Relaxed crystal structures

CaTa2O6 (P-31m), no spin, relaxed in PBE:
{"group": "P-31m", "cell": {"a": 5.309, "c": 5.045}, "sites": [["Ca", "1a", 0, 0, 0], ["Ta", "2d", "1/3", "2/3", 0.5], ["O", "6k", 0.3697, 0, 0.2847]]}

CaTa2O6 (C2/c), relaxed in PBE:
{"group": "C2/c", "cell": {"a": 16.889, "b": 4.901, "c": 5.735, "beta": 94.59}, "sites": [["Ca", "4e", 0, 0.2328, 0.25], ["Ta", "8f", 0.3313, 0.2515, 0.3406], ["O", "8f", 0.4262, 0.423, 0.4165], ["O", "8f", 0.3685, 0.0111, 0.1136], ["O", "8f", 0.2215, 0.0349, 0.3673]]}

Ca2Hf5O12 (P1), no spin, relaxed in PBE:
{"group": "P1", "cell": {"a": 6.435, "b": 6.297, "c": 6.241, "alpha": 99.05, "beta": 98.57, "gamma": 100.46}, "sites": [["Hf", "1a", 0, 0, 0], ["Ca", "1a", 0.1271, 0.3095, 0.606], ["Ca", "1a", 0.6063, 0.1444, 0.306], ["Hf", "1a", 0.331, 0.6128, 0.1468], ["Hf", "1a", 0.8625, 0.7096, 0.3832], ["Hf", "1a", 0.3827, 0.8723, 0.6939], ["Hf", "1a", 0.6708, 0.4016, 0.8432], ["O", "1a", 0.3167, 0.9152, 0.0514], ["O", "1a", 0.1369, 0.3176, 0.9987], ["O", "1a", 0.9351, 0.0376, 0.3131], ["O", "1a", 0.7004, 0.0794, 0.8973], ["O", "1a", 0.9114, 0.6682, 0.0453], ["O", "1a", 0.0551, 0.9078, 0.6823], ["O", "1a", 0.4387, 0.5928, 0.8177], ["O", "1a", 0.8159, 0.4561, 0.5849], ["O", "1a", 0.5711, 0.8071, 0.4359], ["O", "1a", 0.5898, 0.4555, 0.1712], ["O", "1a", 0.1768, 0.6258, 0.4171], ["O", "1a", 0.4261, 0.1769, 0.606]]}
